Relaxed point defects in RuS4BiCu (P21)

Each is one defect in a periodic cell, named by the atoms that it adds and removes. Nearby atoms may have rearranged, and its site needn't be the most stable one. Unless it was free, the lattice is the bulk crystal's, which may come from another functional.

Bi in place of one Ru atom (Bi9Cu8Ru7S32, charge +3), loosely relaxed in r2SCAN:
56
Lattice="4.1424 -5.6936 8.93 -4.1424 -5.6936 -8.93 11.3195 0 1.73" pbc="T T T"
S -0.781 -5.401 -5.638
S 5.061 -5.326 -5.104
Bi 2.484 -5.459 -4.703
Bi 7.95 -5.573 -3.941
Bi -0.895 -8.378 -3.274
Bi -0.959 -2.754 -3.252
Bi 4.693 -8.203 -2.591
S -0.654 -5.903 -2.479
Bi 4.814 -2.799 -2.394
S 2.127 -8.198 -2.181
Cu 1.538 -6.055 -2.136
S 2.198 -2.658 -2.142
S 5.001 -5.785 -1.64
S 7.847 -8.243 -1.303
Cu 7.183 -6.122 -1.293
S 7.769 -2.586 -1.227
S 1.876 -10.65 -0.476
S 2.182 -5.033 -0.192
S 5.096 -8.907 0.032
Ru 1.406 -8.488 0.137
Ru 1.458 -2.865 0.22
S 5.017 -3.493 0.343
S 7.827 -10.699 0.643
S 0.673 -6.313 0.606
S 0.661 -0.643 0.558
Bi 4.152 -11.359 0.659
Ru 4.24 -5.683 0.663
S 7.842 -5.012 0.67
Ru 7.093 -8.465 1.046
S 3.5 -7.878 0.993
S 10.61 -9.137 1.099
S 10.667 -3.476 1.125
Ru 7.136 -2.835 1.131
S 3.436 -2.448 1.267
Ru 9.874 -11.349 1.508
S 6.343 -6.306 1.475
Ru 9.89 -5.656 1.507
S 6.559 -0.684 1.651
S 9.153 -7.83 1.921
S 9.198 -2.166 1.94
Cu 4.03 -8.975 2.967
S 3.483 -5.603 3.002
Cu 4.243 -3.555 3.159
S 6.247 -8.771 3.277
S 6.4 -3.134 3.434
S 9.225 -5.439 3.818
Cu 9.835 -8.884 3.891
Cu 9.805 -3.288 3.87
Bi 6.649 -5.634 4.121
S 12.037 -8.761 4.22
S 11.987 -3.099 4.234
Bi 12.206 -5.607 4.984
S 3.396 -5.956 6.417
Cu 5.587 -6.281 6.622
S 9.201 -5.923 7.055
Cu 11.326 -6.121 7.655

Bi in place of one Ru atom (Bi9Cu8Ru7S32, charge +2, atomic moments summing to 0.9 μB), loosely relaxed in r2SCAN:
56
Lattice="4.1424 -5.6936 8.93 -4.1424 -5.6936 -8.93 11.3195 0 1.73" pbc="T T T"
S -0.79 -5.397 -5.605
S 5.083 -5.324 -5.102
Bi 2.514 -5.454 -4.704
Bi 7.951 -5.57 -3.936
Bi -0.891 -8.378 -3.27
Bi -0.959 -2.761 -3.255
Bi 4.68 -8.193 -2.599
S -0.661 -5.907 -2.465
Bi 4.823 -2.783 -2.386
S 2.11 -8.192 -2.177
Cu 1.535 -6.039 -2.145
S 2.206 -2.653 -2.136
S 4.991 -5.777 -1.655
S 7.849 -8.241 -1.316
Cu 7.174 -6.123 -1.3
S 7.771 -2.598 -1.221
S 1.877 -10.656 -0.48
S 2.179 -5.028 -0.193
S 5.091 -8.896 -0.005
Ru 1.4 -8.481 0.137
Ru 1.451 -2.864 0.221
S 5.023 -3.492 0.355
S 7.826 -10.698 0.646
S 0.671 -6.315 0.609
S 0.658 -0.64 0.557
Bi 4.155 -11.352 0.678
Ru 4.239 -5.681 0.654
S 7.848 -5.014 0.661
Ru 7.098 -8.461 1.024
S 3.5 -7.878 0.976
S 10.609 -9.141 1.105
S 10.672 -3.477 1.126
Ru 7.144 -2.844 1.139
S 3.438 -2.45 1.283
Ru 9.875 -11.346 1.504
S 6.345 -6.308 1.458
Ru 9.895 -5.661 1.52
S 6.574 -0.686 1.667
S 9.145 -7.838 1.932
S 9.204 -2.168 1.946
Cu 4.033 -8.984 2.938
S 3.497 -5.608 2.999
Cu 4.251 -3.553 3.172
S 6.243 -8.778 3.258
S 6.411 -3.145 3.444
S 9.219 -5.438 3.825
Cu 9.82 -8.855 3.914
Cu 9.798 -3.285 3.88
Bi 6.641 -5.652 4.113
S 12.032 -8.76 4.221
S 11.985 -3.104 4.234
Bi 12.218 -5.609 4.988
S 3.369 -5.951 6.398
Cu 5.544 -6.303 6.611
S 9.218 -5.927 7.05
Cu 11.337 -6.13 7.664

Bi in place of one S atom (Bi9Cu8Ru8S31, charge +1), loosely relaxed in r2SCAN:
56
Lattice="4.1424 -5.6936 8.93 -4.1424 -5.6936 -8.93 11.3195 0 1.73" pbc="T T T"
Bi -0.572 -5.047 -5.83
S 5.054 -5.416 -5.081
Bi 2.37 -5.583 -4.77
Bi 7.819 -5.729 -3.942
Bi -0.934 -8.462 -3.273
Bi -0.924 -2.705 -3.186
S -0.659 -5.952 -2.515
Bi 4.764 -8.423 -2.413
Bi 4.727 -2.767 -2.396
S 2.154 -8.323 -2.177
Cu 1.531 -6.197 -2.106
S 2.134 -2.58 -2.118
S 4.946 -5.914 -1.647
S 7.79 -8.272 -1.261
Cu 7.137 -6.142 -1.276
S 7.799 -2.589 -1.27
S 2.167 -10.731 -0.224
S 2.179 -5.011 -0.198
S 5.018 -9.205 0.241
Ru 1.428 -8.527 0.168
Ru 1.438 -2.824 0.225
S 4.997 -3.473 0.287
S 0.668 -6.34 0.569
Ru 4.228 -5.673 0.646
S 7.836 -5.006 0.645
S 0.659 -0.651 0.581
S 7.828 -10.704 0.656
S 3.488 -7.868 0.951
S 10.646 -9.173 1.128
Ru 7.082 -8.512 1.075
Ru 7.1 -2.81 1.077
S 3.494 -2.158 1.118
S 10.664 -3.483 1.17
Ru 9.882 -11.353 1.524
S 6.344 -6.317 1.46
Ru 9.895 -5.666 1.509
S 6.338 -0.63 1.455
S 9.16 -7.85 1.928
S 9.155 -2.158 1.959
S 3.496 -5.597 3.015
Cu 4.192 -3.437 3.014
Cu 4.21 -7.926 3.124
S 6.344 -8.719 3.385
S 6.363 -3.103 3.372
S 9.254 -5.411 3.828
Cu 9.777 -8.964 3.87
Cu 9.831 -3.244 3.928
Bi 6.672 -5.588 4.146
S 12.028 -8.836 4.194
S 12.051 -3.137 4.26
Bi 12.159 -5.679 4.982
S 3.456 -5.892 6.43
Cu 5.662 -6.129 6.754
S 9.128 -5.955 7.173
Cu 11.301 -6.141 7.643
Ru 8.391 -5.67 9.528

Bi in place of one S atom (Bi9Cu8Ru8S31, charge +3), loosely relaxed in r2SCAN:
56
Lattice="4.1424 -5.6936 8.93 -4.1424 -5.6936 -8.93 11.3195 0 1.73" pbc="T T T"
Bi -0.537 -4.848 -5.849
S 5.139 -5.21 -5.162
Bi 2.487 -5.767 -4.767
Bi 7.64 -5.768 -3.943
Bi -0.951 -8.492 -3.273
Bi -0.95 -2.7 -3.163
S -0.645 -5.981 -2.548
Bi 4.751 -8.463 -2.413
Bi 4.715 -2.76 -2.355
S 2.147 -8.334 -2.175
Cu 1.557 -6.188 -2.113
S 2.126 -2.603 -2.123
S 4.929 -5.934 -1.66
Cu 7.114 -6.137 -1.292
S 7.779 -2.598 -1.269
S 7.777 -8.267 -1.242
S 2.157 -10.734 -0.196
S 2.175 -5.02 -0.192
S 5.008 -9.214 0.237
Ru 1.422 -8.536 0.179
Ru 1.439 -2.83 0.223
S 4.994 -3.476 0.304
S 7.822 -10.72 0.641
S 0.666 -6.343 0.564
Ru 4.224 -5.683 0.644
S 7.827 -5.02 0.639
S 0.662 -0.669 0.571
Ru 4.242 -11.364 0.667
S 3.494 -7.875 0.94
S 10.64 -9.173 1.111
Ru 7.06 -8.534 1.084
Ru 7.1 -2.825 1.076
S 3.495 -2.176 1.147
S 10.665 -3.49 1.167
Ru 9.88 -11.35 1.52
S 6.343 -6.325 1.483
Ru 9.896 -5.662 1.478
S 6.354 -0.651 1.463
S 9.152 -7.844 1.902
S 9.154 -2.162 1.957
S 3.48 -5.606 3.008
Cu 4.21 -3.489 3.018
Cu 4.267 -7.802 3.149
S 6.278 -8.904 3.297
S 6.369 -3.082 3.365
S 9.277 -5.404 3.786
Cu 9.796 -8.702 3.928
Cu 9.879 -3.215 3.918
S 12.06 -8.891 4.183
Bi 6.69 -5.549 4.163
S 12.083 -3.129 4.273
Bi 12.136 -5.682 4.98
S 3.475 -5.894 6.438
Cu 5.675 -6.154 6.781
S 9.098 -5.96 7.22
Cu 11.28 -6.153 7.643

Bi in place of one S atom (Bi9Cu8Ru8S31, charge -1), loosely relaxed in r2SCAN:
56
Lattice="4.1424 -5.6936 8.93 -4.1424 -5.6936 -8.93 11.3195 0 1.73" pbc="T T T"
Bi -0.593 -5.71 -5.634
S 5.076 -5.432 -5.119
Bi 2.478 -5.621 -4.758
Bi 7.786 -5.69 -3.899
Bi -0.934 -2.788 -3.258
Bi -0.892 -8.445 -3.246
Bi 4.734 -8.473 -2.37
S -0.661 -5.929 -2.426
Bi 4.756 -2.73 -2.427
S 2.138 -8.29 -2.101
Cu 1.548 -6.143 -2.112
S 2.139 -2.576 -2.128
S 4.943 -5.963 -1.644
S 7.807 -8.288 -1.287
S 7.78 -2.59 -1.281
Cu 7.136 -6.17 -1.232
S 2.185 -10.715 -0.185
S 2.176 -5.013 -0.185
S 5.018 -3.494 0.239
Ru 1.436 -2.822 0.217
S 5.012 -9.207 0.298
Ru 1.446 -8.515 0.257
S 7.85 -10.719 0.633
S 0.67 -6.339 0.642
S 0.663 -0.65 0.584
Ru 4.233 -5.661 0.658
S 7.842 -5.025 0.675
S 3.508 -2.154 1.041
Ru 7.102 -8.532 1.066
S 3.498 -7.846 1.113
Ru 7.105 -2.833 1.053
S 10.669 -9.191 1.19
S 10.658 -3.511 1.188
S 6.343 -0.638 1.436
S 6.332 -6.347 1.458
Ru 9.898 -5.679 1.577
S 9.158 -2.172 1.93
S 9.156 -7.877 1.967
S 3.59 -5.236 2.956
Cu 4.162 -8.748 3.113
Cu 4.082 -2.977 3.123
S 6.378 -8.823 3.362
S 6.354 -3.111 3.352
Cu 9.806 -8.952 3.937
S 9.152 -5.468 3.895
Cu 9.774 -3.324 3.888
Bi 6.554 -5.599 4.133
S 11.972 -3.119 4.23
S 12.024 -8.831 4.275
Bi 12.331 -5.59 5.015
S 3.455 -5.888 6.364
Cu 5.642 -6.126 6.777
S 9.134 -5.925 7.2
Cu 11.332 -6.119 7.6
Ru 8.417 -5.689 9.529
Ru 14.049 -5.681 10.427

Bi in place of one S atom (Bi9Cu8Ru8S31, charge +2, atomic moments summing to 0.9 μB), loosely relaxed in r2SCAN:
56
Lattice="4.1424 -5.6936 8.93 -4.1424 -5.6936 -8.93 11.3195 0 1.73" pbc="T T T"
Bi -0.575 -4.973 -5.843
S 5.08 -5.333 -5.116
Bi 2.417 -5.644 -4.781
Bi 7.769 -5.731 -3.927
Bi -0.939 -8.482 -3.271
Bi -0.939 -2.705 -3.179
S -0.65 -5.97 -2.529
Bi 4.759 -8.435 -2.417
Bi 4.716 -2.772 -2.376
S 2.153 -8.332 -2.178
Cu 1.549 -6.196 -2.106
S 2.126 -2.585 -2.116
S 4.936 -5.921 -1.647
S 7.785 -8.269 -1.254
Cu 7.124 -6.141 -1.282
S 7.786 -2.593 -1.272
S 2.159 -10.731 -0.211
S 2.177 -5.013 -0.192
S 5.015 -9.207 0.237
Ru 1.425 -8.53 0.169
Ru 1.439 -2.825 0.226
S 4.994 -3.474 0.299
Ru 4.248 -11.365 0.625
S 7.827 -10.707 0.649
S 0.668 -6.339 0.564
Ru 4.226 -5.679 0.649
S 7.831 -5.009 0.642
S 0.659 -0.656 0.583
S 3.492 -7.875 0.947
S 10.643 -9.172 1.119
Ru 7.078 -8.517 1.076
Ru 7.1 -2.814 1.077
S 3.496 -2.167 1.134
S 10.664 -3.484 1.166
Ru 9.877 -11.351 1.523
S 6.346 -6.317 1.471
Ru 9.897 -5.663 1.493
S 6.347 -0.636 1.459
S 9.16 -7.844 1.914
S 9.153 -2.159 1.957
S 3.485 -5.617 3.018
Cu 4.205 -3.488 3.013
Cu 4.247 -7.883 3.133
S 6.341 -8.786 3.351
S 6.366 -3.094 3.37
S 9.269 -5.401 3.805
Cu 9.762 -8.856 3.899
Cu 9.863 -3.225 3.917
S 12.023 -8.85 4.181
Bi 6.684 -5.567 4.152
S 12.074 -3.138 4.269
Bi 12.144 -5.688 4.98
S 3.46 -5.895 6.434
Cu 5.66 -6.138 6.769
S 9.111 -5.963 7.196
Cu 11.291 -6.144 7.646

Cu in place of one Bi atom (Bi7Cu9Ru8S32, charge -2), loosely relaxed in r2SCAN:
56
Lattice="4.1424 -5.6936 8.93 -4.1424 -5.6936 -8.93 11.3195 0 1.73" pbc="T T T"
S -0.63 -5.432 -5.935
S 5.016 -5.419 -5.073
Bi 2.417 -5.618 -4.797
Bi 8.076 -5.664 -3.963
Bi -0.964 -8.446 -3.269
Bi -0.976 -2.72 -3.274
S -0.681 -5.923 -2.491
Bi 4.744 -8.455 -2.407
Bi 4.753 -2.739 -2.396
S 2.139 -8.25 -2.142
Cu 1.517 -6.112 -2.126
S 2.149 -2.63 -2.121
S 4.95 -5.932 -1.646
Cu 7.17 -6.053 -1.331
S 7.757 -2.553 -1.264
S 7.762 -8.221 -1.239
S 2.164 -10.716 -0.245
S 2.104 -5.056 -0.146
Ru 1.428 -8.528 0.187
Ru 1.408 -2.794 0.222
S 4.987 -9.178 0.276
S 4.981 -3.503 0.293
S 0.656 -0.626 0.545
Ru 4.22 -11.364 0.659
S 7.815 -10.696 0.656
S 0.653 -6.318 0.749
Ru 4.238 -5.692 0.685
S 7.826 -5.014 0.65
S 10.655 -9.172 1.136
Ru 7.09 -8.509 1.082
S 3.474 -7.872 1.072
S 10.644 -3.487 1.147
Ru 7.083 -2.826 1.083
S 3.478 -2.164 1.083
S 6.313 -6.333 1.444
S 6.306 -0.645 1.447
Ru 9.867 -11.351 1.514
Ru 9.875 -5.67 1.522
S 9.139 -2.169 1.946
S 9.151 -7.855 1.952
Cu 4.172 -3.341 3.043
Cu 4.107 -8.962 3.053
S 3.657 -5.604 3.068
Cu 1.921 -4.395 3.14
S 6.323 -8.803 3.38
S 6.359 -3.058 3.394
Cu 9.797 -8.966 3.912
S 9.132 -5.503 3.883
Cu 9.759 -3.399 3.898
Bi 6.527 -5.577 4.119
S 11.998 -8.855 4.217
S 11.884 -2.902 4.257
S 3.456 -5.926 6.428
Cu 5.662 -6.185 6.753
S 9.104 -5.931 7.286
Cu 11.265 -6.124 7.717

Cu in place of one Bi atom (Bi7Cu9Ru8S32, charge -1, atomic moments summing to 0.9 μB), loosely relaxed in r2SCAN:
56
Lattice="4.1424 -5.6936 8.93 -4.1424 -5.6936 -8.93 11.3195 0 1.73" pbc="T T T"
S -0.628 -5.446 -5.931
S 5.03 -5.417 -5.086
Bi 2.433 -5.608 -4.794
Bi 8.08 -5.68 -3.957
Bi -0.968 -8.437 -3.257
Bi -0.975 -2.72 -3.276
S -0.692 -5.922 -2.484
Bi 4.744 -8.456 -2.39
Bi 4.756 -2.72 -2.403
S 2.137 -8.22 -2.113
Cu 1.506 -6.084 -2.137
S 2.152 -2.635 -2.122
S 4.962 -5.939 -1.641
Cu 7.187 -6.032 -1.314
S 7.764 -2.548 -1.268
S 7.765 -8.215 -1.232
S 2.166 -10.708 -0.24
S 2.118 -5.046 -0.143
Ru 1.425 -8.514 0.202
Ru 1.404 -2.793 0.228
S 4.986 -9.183 0.286
S 4.979 -3.498 0.276
S 0.663 -0.618 0.549
Ru 4.217 -11.371 0.658
S 7.821 -10.698 0.653
S 0.663 -6.317 0.725
Ru 4.24 -5.7 0.679
S 7.83 -5.003 0.665
S 10.645 -9.17 1.136
Ru 7.09 -8.512 1.085
S 3.479 -7.881 1.084
S 10.642 -3.477 1.149
Ru 7.072 -2.816 1.072
S 3.478 -2.168 1.081
Ru 9.876 -11.355 1.509
S 6.333 -6.34 1.453
Ru 9.88 -5.664 1.538
S 6.31 -0.631 1.454
S 9.134 -2.167 1.948
S 9.152 -7.854 1.952
S 3.655 -5.599 3.034
Cu 4.111 -3.364 3.033
Cu 4.123 -8.981 3.057
Cu 1.859 -4.475 3.098
S 6.337 -8.805 3.384
S 6.324 -3.102 3.361
Cu 9.806 -8.961 3.913
S 9.149 -5.487 3.888
Cu 9.731 -3.371 3.914
Bi 6.556 -5.61 4.125
S 12.007 -8.867 4.218
S 11.87 -2.905 4.255
S 3.458 -5.926 6.419
Cu 5.66 -6.19 6.758
S 9.105 -5.914 7.284
Cu 11.267 -6.122 7.702

Cu in place of one Ru atom (Bi8Cu9Ru7S32, charge +1, atomic moments summing to 1.7 μB), loosely relaxed in r2SCAN:
56
Lattice="4.1424 -5.6936 8.93 -4.1424 -5.6936 -8.93 11.3195 0 1.73" pbc="T T T"
S -0.707 -5.429 -5.876
S 5.052 -5.37 -5.09
Bi 2.468 -5.575 -4.82
Bi 8.047 -5.579 -3.935
Bi -0.903 -8.402 -3.261
Bi -0.927 -2.745 -3.256
S -0.676 -5.909 -2.5
Bi 4.736 -8.359 -2.443
Bi 4.772 -2.731 -2.404
Cu 1.53 -6.115 -2.167
S 2.166 -2.596 -2.157
S 2.143 -8.26 -2.148
S 4.984 -5.887 -1.647
S 7.821 -8.271 -1.296
Cu 7.18 -6.139 -1.292
S 7.794 -2.582 -1.254
S 2.096 -10.685 -0.238
S 2.17 -5.019 -0.224
S 5.023 -9.106 0.183
Ru 1.433 -8.515 0.194
Ru 1.465 -2.818 0.198
S 4.994 -3.471 0.282
Cu 4.174 -11.378 0.645
S 7.812 -10.715 0.64
S 0.667 -6.318 0.591
S 0.668 -0.617 0.575
Ru 4.22 -5.672 0.654
S 7.834 -5.01 0.653
Ru 7.087 -8.496 1.043
S 3.51 -7.874 1.043
S 10.641 -9.154 1.121
S 10.658 -3.47 1.137
Ru 7.102 -2.82 1.091
S 3.492 -2.227 1.116
S 6.323 -6.319 1.447
Ru 9.87 -11.338 1.513
Ru 9.896 -5.658 1.517
S 6.376 -0.638 1.49
S 9.148 -7.843 1.921
S 9.166 -2.154 1.938
Cu 4.113 -9.019 2.99
S 3.518 -5.475 2.995
Cu 4.155 -3.344 3.053
S 6.313 -8.794 3.318
S 6.352 -3.099 3.383
S 9.18 -5.439 3.848
Cu 9.799 -8.902 3.899
Cu 9.815 -3.303 3.867
Bi 6.589 -5.598 4.108
S 12.002 -8.766 4.23
S 12.01 -3.076 4.217
Bi 12.242 -5.583 4.978
S 3.462 -5.942 6.429
Cu 5.663 -6.166 6.781
S 9.121 -5.943 7.227
Cu 11.281 -6.138 7.651

Cu in place of one Ru atom (Bi8Cu9Ru7S32, charge -1), loosely relaxed in r2SCAN:
56
Lattice="4.1424 -5.6936 8.93 -4.1424 -5.6936 -8.93 11.3195 0 1.73" pbc="T T T"
S -0.762 -5.434 -5.698
S 5.035 -5.397 -5.099
Bi 2.452 -5.586 -4.827
Bi 8.037 -5.565 -3.907
Bi -0.911 -8.386 -3.268
Bi -0.918 -2.773 -3.263
Bi 4.745 -8.362 -2.422
S -0.667 -5.917 -2.443
Bi 4.762 -2.769 -2.419
Cu 1.552 -6.094 -2.155
S 2.139 -8.247 -2.135
S 2.157 -2.581 -2.144
S 4.967 -5.891 -1.635
S 7.813 -8.23 -1.273
Cu 7.176 -6.085 -1.297
S 7.794 -2.593 -1.248
S 2.117 -10.703 -0.226
S 2.172 -5.008 -0.189
S 5.024 -9.128 0.172
Ru 1.419 -8.514 0.189
Ru 1.448 -2.824 0.21
S 4.983 -3.472 0.322
S 7.816 -10.718 0.64
S 0.661 -6.326 0.591
S 0.673 -0.608 0.576
Ru 4.227 -5.676 0.67
S 7.823 -5 0.668
S 3.508 -7.884 1.038
S 10.644 -9.159 1.124
Ru 7.086 -8.494 1.052
S 10.669 -3.474 1.144
Ru 7.113 -2.806 1.102
S 3.507 -2.189 1.108
Ru 9.878 -11.348 1.5
S 6.324 -6.334 1.463
Ru 9.886 -5.654 1.539
S 6.348 -0.623 1.481
S 9.143 -7.85 1.946
S 9.169 -2.151 1.941
Cu 4.089 -9.06 2.947
S 3.524 -5.459 2.993
Cu 4.174 -3.322 3.048
S 6.286 -8.806 3.32
S 6.369 -3.104 3.401
S 9.202 -5.376 3.825
Cu 9.79 -8.936 3.909
Cu 9.816 -3.218 3.904
Bi 6.619 -5.606 4.13
S 11.994 -8.758 4.237
S 12.02 -3.091 4.241
Bi 12.24 -5.596 4.988
S 3.429 -5.939 6.397
Cu 5.627 -6.149 6.766
S 9.168 -5.961 7.057
Cu 11.303 -6.136 7.631
Cu 8.405 -5.787 9.262

Cu in place of one S atom (Bi8Cu9Ru8S31, charge +1), loosely relaxed in r2SCAN:
56
Lattice="4.1424 -5.6936 8.93 -4.1424 -5.6936 -8.93 11.3195 0 1.73" pbc="T T T"
S -0.708 -5.374 -6.02
S 5.003 -5.461 -5.144
Bi 2.406 -5.569 -4.881
Bi 8.026 -5.608 -4.052
Bi -0.81 -8.449 -3.34
Bi -0.924 -2.721 -3.332
S -0.632 -5.945 -2.629
Bi 4.651 -8.382 -2.458
Bi 4.741 -2.844 -2.376
S 2.06 -8.149 -2.203
S 2.143 -2.777 -2.097
S 4.874 -5.918 -1.623
S 7.851 -8.236 -1.35
Cu 1.11 -6.215 -1.3
Cu 7.065 -6.181 -1.298
S 7.785 -2.613 -1.322
S 2.186 -10.672 -0.324
Ru 1.467 -8.565 0.079
S 4.997 -9.178 0.183
S 4.962 -3.511 0.294
Ru 1.398 -2.769 0.278
S 1.958 -5.106 0.373
S 0.654 -0.592 0.49
Ru 4.199 -11.353 0.599
S 7.807 -10.716 0.577
S 7.834 -4.992 0.595
Ru 4.222 -5.708 0.752
Ru 7.106 -8.516 0.945
S 3.503 -7.906 1.048
S 10.657 -3.45 1.048
Ru 7.089 -2.831 1.045
S 10.663 -9.189 1.052
S 3.481 -2.156 1.095
Ru 9.872 -5.632 1.271
S 6.355 -6.339 1.425
S 6.304 -0.635 1.434
S 9.167 -7.841 1.801
S 9.153 -2.165 1.856
Cu 4.135 -8.952 3.008
Cu 4.277 -3.326 2.98
Cu 11.694 -6.324 3.136
S 3.73 -5.505 3.1
S 6.356 -8.809 3.264
S 6.48 -3.152 3.369
S 9.487 -5.373 3.653
Cu 9.875 -9.088 3.815
Cu 9.861 -3.158 3.865
S 11.955 -8.404 4.072
Bi 6.831 -5.65 4.102
S 12.007 -2.77 4.305
Bi 12.518 -5.197 5.399
S 3.493 -5.94 6.372
Cu 5.682 -6.311 6.742
S 9.098 -5.994 7.219
Cu 11.296 -6.174 7.593
Ru 14.009 -5.665 10.354

Cu in place of one S atom (Bi8Cu9Ru8S31, charge +3), loosely relaxed in r2SCAN:
56
Lattice="4.1424 -5.6936 8.93 -4.1424 -5.6936 -8.93 11.3195 0 1.73" pbc="T T T"
S -0.708 -5.424 -5.967
S 5.065 -5.292 -5.182
Bi 2.473 -5.532 -4.83
Bi 8.024 -5.708 -4
Bi -0.821 -8.409 -3.342
Bi -0.932 -2.743 -3.316
S -0.648 -5.922 -2.593
Bi 4.607 -8.374 -2.433
Bi 4.721 -2.834 -2.343
S 2.012 -8.157 -2.159
S 2.131 -2.866 -2.055
S 4.809 -5.921 -1.575
S 7.818 -8.257 -1.344
Cu 1.088 -6.222 -1.268
Cu 6.999 -6.226 -1.283
S 7.779 -2.623 -1.294
S 2.175 -10.712 -0.269
Ru 1.466 -8.566 0.092
S 4.981 -9.187 0.195
S 4.935 -3.507 0.317
Ru 1.369 -2.805 0.318
S 1.881 -5.168 0.469
S 0.637 -0.613 0.513
Ru 4.189 -11.365 0.639
S 7.792 -10.733 0.575
S 7.797 -5.002 0.597
Ru 4.182 -5.731 0.799
S 10.643 -9.179 1.026
Ru 7.097 -8.532 0.963
S 3.5 -7.93 1.062
S 10.636 -3.428 1.078
Ru 7.083 -2.838 1.075
S 3.47 -2.165 1.12
Ru 9.843 -5.619 1.306
S 6.327 -6.359 1.416
S 6.304 -0.636 1.484
S 9.145 -7.827 1.76
S 9.128 -2.142 1.89
Cu 4.118 -9.013 3.008
Cu 4.26 -3.355 2.967
S 3.742 -5.529 3.137
Cu 11.552 -6.407 3.221
S 6.329 -8.793 3.262
S 6.476 -3.201 3.376
S 9.45 -5.337 3.648
Cu 9.886 -8.834 3.743
Cu 9.833 -3.134 3.886
S 12.025 -8.471 4.086
Bi 6.766 -5.716 4.098
S 11.974 -2.773 4.338
Bi 12.526 -5.207 5.479
S 3.475 -5.948 6.379
Cu 5.62 -6.433 6.796
S 9.055 -5.997 7.25
Cu 11.243 -6.21 7.628
Ru 13.999 -5.64 10.351

Cu in place of one S atom (Bi8Cu9Ru8S31, charge -1), relaxed in r2SCAN:
56
Lattice="4.1424 -5.6936 8.93 -4.1424 -5.6936 -8.93 11.3195 0 1.73" pbc="T T T"
Cu -0.582 -6.389 -5.891
S 4.994 -5.399 -5.044
Bi 2.371 -5.609 -4.882
Bi 8.31 -5.567 -3.796
Bi -1 -8.125 -3.507
Bi -0.884 -2.726 -3.231
S -0.653 -5.768 -2.471
Bi 4.752 -8.326 -2.406
Bi 4.738 -2.736 -2.405
S 2.145 -8.237 -2.137
Cu 1.533 -6.108 -2.116
S 2.14 -2.516 -2.101
S 4.915 -5.843 -1.631
S 7.74 -8.128 -1.276
Cu 7.136 -5.963 -1.336
S 7.831 -2.566 -1.253
S 2.162 -10.661 -0.199
S 2.169 -4.956 -0.169
S 5.004 -9.147 0.242
Ru 1.43 -8.462 0.224
S 5.014 -3.472 0.297
Ru 1.422 -2.756 0.253
Ru 4.261 -11.319 0.568
S 7.868 -10.671 0.625
S 0.664 -6.288 0.613
Ru 4.224 -5.626 0.683
S 7.829 -4.995 0.677
S 0.666 -0.576 0.681
Ru 7.085 -8.495 1.057
S 3.492 -7.842 1.082
Ru 7.093 -2.802 1.074
S 3.473 -2.035 1.08
S 10.651 -9.127 1.152
S 10.656 -3.436 1.166
S 6.337 -0.613 1.396
S 6.32 -6.32 1.477
Ru 9.89 -5.631 1.547
Ru 9.883 -11.333 1.575
S 9.169 -7.85 1.984
S 9.151 -2.128 1.968
Cu 4.129 -9.701 2.686
S 3.547 -5.332 3.002
Cu 4.132 -3.151 3.047
S 6.176 -8.858 3.303
S 6.361 -3.101 3.365
Cu 9.858 -9.001 3.922
S 9.182 -5.402 3.865
Cu 9.729 -3.231 3.938
Bi 6.589 -5.594 4.148
S 12.071 -8.772 4.245
S 11.944 -3.081 4.245
Bi 12.27 -5.567 5.008
S 3.471 -5.938 6.47
Cu 5.673 -6.053 6.794
S 9.141 -5.908 7.192
Cu 11.333 -6.111 7.61

Cu in place of one S atom (Bi8Cu9Ru8S31, charge -3), loosely relaxed in r2SCAN:
56
Lattice="4.1424 -5.6936 8.93 -4.1424 -5.6936 -8.93 11.3195 0 1.73" pbc="T T T"
Cu -0.667 -6.558 -5.927
S 4.989 -5.423 -5.045
Bi 2.399 -5.64 -4.867
Bi -1.052 -8.156 -3.535
Bi 8.922 -4.917 -3.23
Bi -0.801 -2.628 -3.214
S -0.645 -5.809 -2.466
Bi 4.779 -8.36 -2.41
Bi 4.804 -2.764 -2.406
S 2.159 -8.274 -2.167
Cu 1.55 -6.144 -2.133
S 2.185 -2.538 -2.115
S 4.947 -5.878 -1.65
Cu 7.181 -5.897 -1.414
S 7.68 -8.116 -1.288
S 7.876 -2.434 -1.201
S 2.109 -10.7 -0.192
S 2.179 -4.963 -0.21
Ru 1.406 -8.45 0.195
Ru 1.421 -2.777 0.236
S 4.963 -9.184 0.264
S 5.032 -3.498 0.273
S 7.846 -10.666 0.639
S 0.663 -6.298 0.556
S 7.825 -4.996 0.645
Ru 4.231 -5.655 0.655
S 0.652 -0.569 0.744
Ru 7.049 -8.505 1.039
S 10.617 -9.128 1.146
S 3.468 -7.862 1.068
Ru 7.097 -2.814 1.072
S 3.429 -2.05 1.092
S 10.651 -3.454 1.178
S 6.304 -6.334 1.448
S 6.295 -0.631 1.405
Ru 9.875 -5.627 1.53
Ru 9.869 -11.329 1.554
S 9.12 -7.841 1.959
S 9.153 -2.113 1.959
Cu 4.022 -9.758 2.846
S 3.534 -5.399 2.98
Cu 4.13 -3.24 3.037
S 6.127 -8.911 3.266
S 6.352 -3.149 3.355
Cu 9.768 -9.014 3.874
S 9.186 -5.399 3.853
Cu 9.748 -3.223 3.926
Bi 6.596 -5.637 4.14
S 11.941 -8.692 4.178
S 11.959 -3.16 4.228
Bi 12.239 -5.647 4.966
S 3.487 -5.769 6.436
Cu 5.664 -6.105 6.772
S 9.124 -5.925 7.201
Cu 11.333 -5.991 7.582
Ru 8.375 -5.652 9.513
